Relaxed surfaces of Ta10Te5Se13 (Cm)

Miller indices refer to the conventional cell with roughly a = 18.3 Å, b = 10.6 Å, c = 10.4 Å, beta = 141.3°. A slab's termination, or an adsorbate's site, needn't be the most stable one. Unless it was free, the lattice is the bulk crystal's, which may come from another functional.

A (001) slab (52 Se, 40 Ta and 20 Te atoms), relaxed in r2SCAN+rVV10 with the first 38 atoms held:
112
Lattice="10.5615 0 0 0.0161 18.3024 0 0 0 27.7021" pbc="T T F"
Se 10.505 0.033 12.526
Se 5.232 9.184 12.526
Se 7.052 0.038 12.571
Se 1.63 2.98 12.574
Se 8.777 3.022 12.571
Se 3.52 6.251 12.574
Se 1.78 9.189 12.571
Se 6.919 12.132 12.574
Se 3.504 12.173 12.571
Se 8.809 15.402 12.574
Te 3.487 0.012 12.727
Se 5.394 2.986 12.664
Te 7.019 6.124 12.727
Te 8.776 9.163 12.727
Se 0.122 12.138 12.664
Te 1.747 15.275 12.727
Te 10.534 6.12 12.768
Te 5.261 15.271 12.768
Ta 3.484 4.091 13.851
Ta 8.772 13.242 13.851
Te 10.513 2.051 15.477
Te 3.487 8.169 15.477
Te 5.24 11.203 15.477
Te 8.776 17.321 15.477
Se 1.687 5.129 15.573
Se 8.77 5.135 15.635
Se 10.506 8.14 15.635
Se 3.497 14.286 15.635
Se 6.976 14.28 15.573
Se 5.234 17.291 15.635
Se 3.462 2.067 15.719
Se 5.226 5.119 15.719
Se 7.021 8.15 15.701
Se 8.751 11.218 15.719
Se 10.515 14.27 15.719
Se 1.748 17.301 15.701
Se 7.002 2.057 15.779
Se 1.729 11.209 15.779
Ta 1.629 17.343 8.429
Se 10.146 0.244 8.935
Te 1.728 3.079 9.018
Te 3.522 6.127 9.042
Te 7.036 12.189 9.045
Te 8.782 15.263 9.019
Se 6.994 0.062 9.192
Se 8.71 3.068 9.2
Se 1.759 9.219 9.196
Se 5.219 9.196 9.193
Se 3.485 12.164 9.185
Se 3.636 0.101 9.306
Se 5.293 3.062 9.273
Se 0.01 12.182 9.272
Se 1.744 15.066 9.298
Se 7.002 6.087 9.38
Se 10.544 6.123 9.4
Se 8.802 9.2 9.38
Se 5.276 15.253 9.36
Ta 7.031 2.025 10.907
Ta 10.464 2.058 10.866
Ta 8.791 4.964 10.908
Ta 0.12 8.227 10.9
Ta 3.478 8.227 10.876
Ta 6.913 8.211 10.852
Ta 1.781 11.194 10.904
Ta 5.178 11.191 10.874
Ta 3.567 14.079 10.915
Ta 5.428 17.315 10.923
Ta 8.741 17.363 10.861
Ta 3.523 2.198 10.974
Ta 1.832 5.045 11.003
Ta 5.168 4.987 10.996
Ta 8.845 11.33 10.995
Ta 7.098 14.206 10.986
Ta 10.441 14.151 10.973
Ta 1.636 17.364 10.998
Ta 5.259 0.954 17.33
Ta 3.405 4.131 17.301
Ta 7.103 4.094 17.321
Ta 10.513 4.246 17.263
Ta 1.649 7.175 17.297
Ta 8.813 7.171 17.306
Ta 5.252 7.269 17.349
Ta 0.013 10.059 17.326
Ta 6.935 10.12 17.335
Ta 1.815 13.289 17.324
Ta 5.256 13.302 17.277
Ta 8.679 13.294 17.299
Ta 3.547 16.238 17.29
Ta 6.916 16.225 17.267
Ta 1.686 0.981 17.37
Ta 8.776 1.029 17.388
Ta 3.512 10.129 17.369
Ta 10.565 16.311 17.36
Se 1.726 5.185 18.937
Se 5.249 11.251 18.917
Se 10.548 2.438 18.96
Se 8.772 5.183 18.966
Se 3.45 8.132 18.97
Se 7.04 8.147 19.002
Se 10.528 8.128 19.019
Se 3.547 14.238 18.976
Se 6.961 14.231 18.958
Se 8.535 17.097 18.977
Se 5.251 17.257 18.967
Te 5.244 5.135 19.149
Te 8.753 11.2 19.143
Se 1.967 17.126 19.071
Te 3.471 2.064 19.199
Te 1.744 11.21 19.218
Te 10.514 14.242 19.2
Te 7.012 2.049 19.27
Ta 10.489 0.101 19.415
